Relaxed structures: Pm-3m K3OI(100) on Pm-3m SrTiO3(110)

3 cells of K3OI(100) on 4 of SrTiO3(110), with [011] along [001]; the film is strained by +5.0% and −1.1% in the plane and −0.5% along its normal. The learned potential PET-MAD placed the film on the substrate, for up to three pairs of terminations. DFT then relaxed up to 6 Å on each side of the interface, with the rest of the substrate held and the rest of the film rigid, and the same atoms of each slab alone.

The interface (12 I, 36 K, 96 O, 28 Sr and 28 Ti atoms), relaxed in r2SCAN+rVV10:
200
Lattice="-7.804 0 0 -3.902 -11.0365 0 0 0 53.76" pbc="T T F"
O -9.752 -6.598 7.174
O -5.85 -6.598 7.174
O -5.85 -1.08 7.174
O -1.948 -1.08 7.174
O -7.802 -8.435 8.08
O -3.9 -8.435 8.08
O -7.802 -2.916 8.08
O -3.9 -2.916 8.08
Ti -9.754 -8.003 8.203
Ti -5.852 -8.003 8.203
Ti -5.852 -2.485 8.203
Ti -1.95 -2.485 8.203
Sr -7.802 -10.961 8.257
Sr -3.901 -10.961 8.257
Sr -7.802 -5.443 8.257
Sr -3.901 -5.443 8.257
O -9.754 -9.834 9.493
O -5.852 -9.834 9.493
O -5.852 -4.316 9.493
O -1.95 -4.316 9.493
O -9.755 -7.072 9.753
O -5.854 -7.072 9.753
O -5.854 -1.554 9.753
O -1.952 -1.554 9.753
Ti -9.753 -10.971 10.98
Ti -5.851 -10.971 10.98
Sr -7.803 -8.243 11.027
Sr -3.901 -8.243 11.027
O -7.804 -5.535 10.988
Ti -5.851 -5.453 10.98
O -3.902 -5.535 10.988
Ti -1.949 -5.453 10.98
Sr -7.803 -2.725 11.027
Sr -3.901 -2.725 11.027
O -7.804 -0.017 10.988
O -3.902 -0.017 10.988
O -9.755 -9.657 12.373
O -5.853 -9.657 12.373
O -9.755 -6.898 12.373
O -5.853 -6.898 12.373
O -5.853 -4.139 12.373
O -1.951 -4.139 12.373
O -5.853 -1.38 12.373
O -1.951 -1.38 12.373
Ti -9.755 -8.277 13.753
O -7.804 -8.277 13.753
Ti -5.853 -8.277 13.753
O -3.902 -8.277 13.753
Sr -7.804 -5.518 13.753
Sr -3.902 -5.518 13.753
O -7.804 -2.759 13.753
Ti -5.853 -2.759 13.753
O -3.902 -2.759 13.753
Ti -1.951 -2.759 13.753
Sr -3.902 0 13.753
Sr 0 0 13.753
O -9.755 -9.657 15.132
O -5.853 -9.657 15.132
O -9.755 -6.898 15.132
O -5.853 -6.898 15.132
O -5.853 -4.139 15.132
O -1.951 -4.139 15.132
O -5.853 -1.38 15.132
O -1.951 -1.38 15.132
Sr -7.804 -8.277 16.512
Sr -3.902 -8.277 16.512
O -7.804 -5.518 16.512
Ti -5.853 -5.518 16.512
O -3.902 -5.518 16.512
Ti -1.951 -5.518 16.512
Sr -7.804 -2.759 16.512
Sr -3.902 -2.759 16.512
Ti -5.853 0 16.512
O -3.902 0 16.512
Ti -1.951 0 16.512
O 0 0 16.512
O -9.755 -9.657 17.892
O -5.853 -9.657 17.892
O -9.755 -6.898 17.892
O -5.853 -6.898 17.892
O -5.853 -4.139 17.892
O -1.951 -4.139 17.892
O -5.853 -1.38 17.892
O -1.951 -1.38 17.892
Ti -9.755 -8.277 19.271
O -7.804 -8.277 19.271
Ti -5.853 -8.277 19.271
O -3.902 -8.277 19.271
Sr -7.804 -5.518 19.271
Sr -3.902 -5.518 19.271
O -7.804 -2.759 19.271
Ti -5.853 -2.759 19.271
O -3.902 -2.759 19.271
Ti -1.951 -2.759 19.271
Sr -3.902 0 19.271
Sr 0 0 19.271
O -9.768 -6.888 20.59
O -5.84 -6.888 20.59
O -5.871 -1.357 20.604
O -1.932 -1.356 20.603
O -9.766 -9.637 20.731
O -5.842 -9.637 20.731
O -5.829 -4.105 20.727
O -1.974 -4.105 20.727
O -7.804 -5.546 21.909
Sr -3.903 -2.787 21.945
Ti -9.748 -11.007 22.035
Ti -5.864 -11.007 22.035
Sr -7.805 -8.266 21.951
Sr -3.902 -8.248 21.962
Sr -7.805 -2.795 21.998
O -3.901 -0.064 21.996
O -3.901 -5.582 22.071
Ti -9.719 -5.487 22.069
Ti -5.893 -5.487 22.068
O -7.803 -0.052 22.099
O -9.71 -7.155 23.212
O -5.899 -7.155 23.212
O -5.804 -1.62 23.249
O -2 -1.621 23.248
O -9.688 -9.937 23.6
O -5.919 -9.937 23.601
O -5.879 -4.393 23.583
O -1.925 -4.392 23.582
Sr -3.901 -11.032 24.744
O -3.901 -8.497 24.679
Ti -9.749 -8.125 24.723
Ti -5.859 -8.126 24.722
Sr -3.902 -5.564 24.658
Ti -5.87 -2.619 24.733
Ti -1.934 -2.618 24.733
O -7.804 -2.96 24.838
Sr -3.902 -0.089 24.803
O -7.804 -8.533 25.047
O -3.902 -3.024 24.958
Sr -7.801 -5.474 25.667
O -9.887 -6.777 25.864
O -5.719 -6.779 25.863
O -5.925 -1.268 25.9
O -1.877 -1.266 25.898
O -7.794 -5.005 27.938
K -5.785 -3.053 28.156
K -1.98 -3.043 28.162
K -9.76 -10.792 28.273
K -5.835 -10.783 28.271
O -3.891 -9.028 28.44
K -9.869 -7.13 28.375
K -5.711 -7.126 28.374
O -3.89 -1.396 28.629
K -7.793 -5.119 30.818
I -7.791 -8.784 30.948
I -3.889 -5.171 30.886
K -3.894 -8.945 30.984
I -7.79 -1.541 30.973
K -3.897 -1.479 31.055
K -9.743 -10.687 33.565
K -5.841 -10.687 33.565
O -3.89 -8.848 33.565
K -9.743 -7.008 33.565
K -5.841 -7.008 33.565
O -7.792 -5.169 33.565
K -5.841 -3.329 33.565
K -1.939 -3.329 33.565
O -3.89 -1.49 33.565
I -7.792 -8.848 36.18
K -3.89 -8.848 36.18
K -7.792 -5.169 36.18
I -3.89 -5.169 36.18
I -7.792 -1.49 36.18
K -3.89 -1.49 36.18
K -9.743 -10.687 38.796
K -5.841 -10.687 38.796
O -3.89 -8.848 38.796
K -9.743 -7.008 38.796
K -5.841 -7.008 38.796
O -7.792 -5.169 38.796
K -5.841 -3.329 38.796
K -1.939 -3.329 38.796
O -3.89 -1.49 38.796
I -7.792 -8.848 41.411
K -3.89 -8.848 41.411
K -7.792 -5.169 41.411
I -3.89 -5.169 41.411
I -7.792 -1.49 41.411
K -3.89 -1.49 41.411
K -9.747 -10.697 43.984
K -5.831 -10.685 43.988
O -3.891 -8.85 44.048
K -9.733 -7.006 43.988
K -5.845 -7.018 43.984
O -7.793 -5.171 44.048
K -5.831 -3.328 43.988
K -1.943 -3.339 43.984
O -3.891 -1.492 44.048
I -7.789 -8.851 46.43
I -3.887 -5.173 46.43
I -7.789 -1.494 46.43
K -3.888 -8.854 46.554
K -7.79 -5.175 46.554
K -3.888 -1.496 46.554

The strained slab of Pm-3m K3OI(100) alone (12 I, 36 K and 12 O atoms), relaxed in r2SCAN+rVV10:
60
Lattice="-7.804 0 0 -3.902 -11.0365 0 0 0 32" pbc="T T F"
K -9.74 -10.692 6.862
K -5.833 -10.695 6.865
K -9.734 -7.016 6.861
K -5.835 -7.012 6.857
K -5.836 -3.335 6.861
K -1.937 -3.336 6.86
O -3.886 -8.855 7.001
O -7.788 -5.177 7
O -3.887 -1.498 7.001
I -7.786 -8.853 9.491
K -3.897 -8.853 9.549
K -7.795 -5.178 9.55
I -3.885 -5.174 9.492
I -7.79 -1.495 9.492
K -3.892 -1.497 9.549
K -9.742 -10.686 12.152
K -5.84 -10.686 12.152
O -3.889 -8.847 12.152
K -9.742 -7.007 12.152
K -5.84 -7.007 12.152
O -7.791 -5.168 12.152
K -5.84 -3.329 12.152
K -1.938 -3.329 12.152
O -3.889 -1.489 12.152
I -7.791 -8.847 14.768
K -3.889 -8.847 14.768
K -7.791 -5.168 14.768
I -3.889 -5.168 14.768
I -7.791 -1.489 14.768
K -3.889 -1.489 14.768
K -9.742 -10.686 17.383
K -5.84 -10.686 17.383
O -3.889 -8.847 17.383
K -9.742 -7.007 17.383
K -5.84 -7.007 17.383
O -7.791 -5.168 17.383
K -5.84 -3.329 17.383
K -1.938 -3.329 17.383
O -3.889 -1.489 17.383
I -7.791 -8.847 19.999
K -3.889 -8.847 19.999
K -7.791 -5.168 19.999
I -3.889 -5.168 19.999
I -7.791 -1.489 19.999
K -3.889 -1.489 19.999
K -9.746 -10.696 22.572
K -5.83 -10.684 22.576
O -3.89 -8.849 22.636
K -9.732 -7.005 22.576
K -5.845 -7.017 22.572
O -7.792 -5.17 22.636
K -5.83 -3.327 22.576
K -1.942 -3.338 22.572
O -3.89 -1.491 22.636
I -7.789 -8.851 25.018
I -3.887 -5.172 25.018
I -7.789 -1.493 25.018
K -3.888 -8.853 25.142
K -7.79 -5.174 25.142
K -3.888 -1.496 25.142

The interface (12 I, 36 K, 96 O, 28 Sr and 28 Ti atoms), relaxed in r2SCAN+rVV10:
200
Lattice="-7.804 0 0 -3.902 -11.0365 0 0 0 53.76" pbc="T T F"
O -9.752 -6.598 7.253
O -5.85 -6.598 7.253
O -5.85 -1.08 7.253
O -1.948 -1.08 7.253
O -7.802 -8.435 8.159
O -3.9 -8.435 8.159
O -7.802 -2.916 8.159
O -3.9 -2.916 8.159
Sr -7.802 -10.961 8.335
Sr -3.901 -10.961 8.335
Ti -9.754 -8.003 8.282
Ti -5.852 -8.003 8.282
Sr -7.802 -5.443 8.335
Sr -3.901 -5.443 8.335
Ti -5.852 -2.485 8.282
Ti -1.95 -2.485 8.282
O -9.754 -9.834 9.572
O -5.852 -9.834 9.572
O -5.852 -4.316 9.572
O -1.95 -4.316 9.572
O -9.755 -7.072 9.832
O -5.854 -7.072 9.832
O -5.854 -1.554 9.832
O -1.952 -1.554 9.832
Ti -9.753 -10.971 11.059
Ti -5.851 -10.971 11.059
Sr -7.803 -8.243 11.105
Sr -3.901 -8.243 11.105
O -7.804 -5.535 11.067
Ti -5.851 -5.453 11.059
O -3.902 -5.535 11.067
Ti -1.949 -5.453 11.059
Sr -7.803 -2.725 11.105
Sr -3.901 -2.725 11.105
O -7.804 -0.017 11.067
O -3.902 -0.017 11.067
O -9.755 -9.657 12.452
O -5.853 -9.657 12.452
O -9.755 -6.898 12.452
O -5.853 -6.898 12.452
O -5.853 -4.139 12.452
O -1.951 -4.139 12.452
O -5.853 -1.38 12.452
O -1.951 -1.38 12.452
Ti -9.755 -8.277 13.831
O -7.804 -8.277 13.831
Ti -5.853 -8.277 13.831
O -3.902 -8.277 13.831
Sr -7.804 -5.518 13.831
Sr -3.902 -5.518 13.831
O -7.804 -2.759 13.831
Ti -5.853 -2.759 13.831
O -3.902 -2.759 13.831
Ti -1.951 -2.759 13.831
Sr -3.902 0 13.831
Sr 0 0 13.831
O -9.755 -9.657 15.211
O -5.853 -9.657 15.211
O -9.755 -6.898 15.211
O -5.853 -6.898 15.211
O -5.853 -4.139 15.211
O -1.951 -4.139 15.211
O -5.853 -1.38 15.211
O -1.951 -1.38 15.211
Sr -7.804 -8.277 16.59
Sr -3.902 -8.277 16.59
O -7.804 -5.518 16.59
Ti -5.853 -5.518 16.59
O -3.902 -5.518 16.59
Ti -1.951 -5.518 16.59
Sr -7.804 -2.759 16.59
Sr -3.902 -2.759 16.59
Ti -5.853 0 16.59
O -3.902 0 16.59
Ti -1.951 0 16.59
O 0 0 16.59
O -9.755 -9.657 17.97
O -5.853 -9.657 17.97
O -9.755 -6.898 17.97
O -5.853 -6.898 17.97
O -5.853 -4.139 17.97
O -1.951 -4.139 17.97
O -5.853 -1.38 17.97
O -1.951 -1.38 17.97
Ti -9.755 -8.277 19.349
O -7.804 -8.277 19.349
Ti -5.853 -8.277 19.349
O -3.902 -8.277 19.349
Sr -7.804 -5.518 19.349
Sr -3.902 -5.518 19.349
O -7.804 -2.759 19.349
Ti -5.853 -2.759 19.349
O -3.902 -2.759 19.349
Ti -1.951 -2.759 19.349
Sr -3.902 0 19.349
Sr 0 0 19.349
O -9.762 -6.888 20.69
O -5.846 -6.887 20.689
O -5.877 -1.361 20.681
O -1.927 -1.36 20.68
O -9.753 -9.637 20.803
O -5.855 -9.636 20.804
O -5.814 -4.119 20.8
O -1.989 -4.119 20.8
Sr -7.804 -8.31 22.039
O -7.803 -5.515 22.038
Ti -9.747 -11.006 22.126
Ti -5.859 -11.007 22.127
Sr -3.901 -8.266 22.071
Ti -9.733 -5.489 22.116
Ti -5.877 -5.49 22.115
Sr -7.804 -2.767 22.054
Sr -3.902 -2.757 22.063
O -3.902 -0.089 22.094
O -3.901 -5.626 22.175
O -7.804 -0.006 22.158
O -9.613 -7.118 23.349
O -5.994 -7.118 23.348
O -5.875 -1.618 23.315
O -1.929 -1.62 23.314
O -5.873 -4.385 23.645
O -1.929 -4.386 23.645
O -9.681 -9.9 23.662
O -5.927 -9.901 23.662
O -3.901 -8.42 24.746
Sr -3.903 -5.515 24.728
Sr -3.9 -10.96 24.816
Ti -5.876 -2.579 24.845
Ti -1.927 -2.578 24.846
Ti -9.752 -8.086 24.868
Ti -5.856 -8.088 24.866
Sr -3.902 -0.051 24.926
Sr -7.803 -5.535 24.959
O -7.803 -3.026 25
O -3.901 -2.937 24.954
O -7.804 -8.53 25.213
O -5.96 -1.194 25.917
O -1.841 -1.191 25.914
O -9.865 -6.711 25.955
O -5.742 -6.716 25.956
K -7.792 -1.735 28.129
I -3.879 -9.232 28.2
K -7.782 -8.766 28.198
K -3.875 -5.585 28.261
I -7.789 -5.241 28.48
I -3.885 -1.756 28.57
K -9.73 -10.901 30.724
K -5.838 -10.9 30.724
O -7.782 -8.998 30.749
K -9.739 -7.228 30.813
K -5.826 -7.226 30.81
O -3.881 -5.45 30.782
K -5.823 -3.521 30.805
K -1.942 -3.52 30.808
O -7.785 -1.687 30.799
K -7.783 -9.054 33.389
I -3.881 -9.054 33.389
I -7.783 -5.375 33.389
K -3.881 -5.375 33.389
K -7.783 -1.696 33.389
I -3.881 -1.696 33.389
K -9.734 -10.893 36.005
K -5.832 -10.893 36.005
O -7.783 -9.054 36.005
K -9.734 -7.215 36.005
K -5.832 -7.215 36.005
O -3.881 -5.375 36.005
K -5.832 -3.536 36.005
K -1.93 -3.536 36.005
O -7.783 -1.696 36.005
K -7.783 -9.054 38.62
I -3.881 -9.054 38.62
I -7.783 -5.375 38.62
K -3.881 -5.375 38.62
K -7.783 -1.696 38.62
I -3.881 -1.696 38.62
K -9.734 -10.893 41.236
K -5.832 -10.893 41.236
O -7.783 -9.054 41.236
K -9.734 -7.215 41.236
K -5.832 -7.215 41.236
O -3.881 -5.375 41.236
K -5.832 -3.536 41.236
K -1.93 -3.536 41.236
O -7.783 -1.696 41.236
K -7.792 -9.062 43.833
K -3.89 -5.383 43.833
K -7.792 -1.705 43.833
I -3.877 -9.058 43.909
I -7.779 -5.379 43.909
I -3.877 -1.7 43.909
O -7.783 -9.062 46.393
O -3.881 -5.383 46.393
O -7.783 -1.705 46.393
K -9.729 -10.902 46.516
K -5.831 -10.902 46.512
K -9.733 -7.223 46.512
K -5.828 -7.223 46.516
K -5.831 -3.544 46.512
K -1.926 -3.545 46.516

The strained slab of Pm-3m K3OI(100) alone (12 I, 36 K and 12 O atoms), relaxed in r2SCAN+rVV10:
60
Lattice="-7.804 0 0 -3.902 -11.0365 0 0 0 32" pbc="T T F"
K -7.776 -9.047 6.888
I -3.872 -9.045 6.941
I -7.774 -5.366 6.941
K -3.874 -5.368 6.888
K -7.776 -1.689 6.888
I -3.872 -1.687 6.941
K -9.725 -10.883 9.417
K -5.824 -10.885 9.417
O -7.775 -9.044 9.378
K -9.726 -7.206 9.417
K -5.823 -7.204 9.417
O -3.873 -5.365 9.378
K -5.824 -3.527 9.417
K -1.921 -3.526 9.417
O -7.775 -1.687 9.378
K -7.777 -9.042 11.999
I -3.875 -9.042 11.999
I -7.777 -5.363 11.999
K -3.875 -5.363 11.999
K -7.777 -1.684 11.999
I -3.875 -1.684 11.999
K -9.728 -10.881 14.615
K -5.826 -10.881 14.615
O -7.777 -9.042 14.615
K -9.728 -7.202 14.615
K -5.826 -7.202 14.615
O -3.875 -5.363 14.615
K -5.826 -3.523 14.615
K -1.924 -3.523 14.615
O -7.777 -1.684 14.615
K -7.777 -9.042 17.23
I -3.875 -9.042 17.23
I -7.777 -5.363 17.23
K -3.875 -5.363 17.23
K -7.777 -1.684 17.23
I -3.875 -1.684 17.23
K -9.728 -10.881 19.846
K -5.826 -10.881 19.846
O -7.777 -9.042 19.846
K -9.728 -7.202 19.846
K -5.826 -7.202 19.846
O -3.875 -5.363 19.846
K -5.826 -3.523 19.846
K -1.924 -3.523 19.846
O -7.777 -1.684 19.846
K -7.786 -9.05 22.444
K -3.884 -5.371 22.444
K -7.786 -1.692 22.444
I -3.871 -9.045 22.519
I -7.773 -5.367 22.519
I -3.871 -1.688 22.519
O -7.777 -9.05 25.003
O -3.875 -5.371 25.003
O -7.777 -1.692 25.003
K -9.723 -10.89 25.126
K -5.825 -10.89 25.123
K -9.727 -7.211 25.123
K -5.822 -7.211 25.126
K -5.825 -3.532 25.123
K -1.92 -3.532 25.126
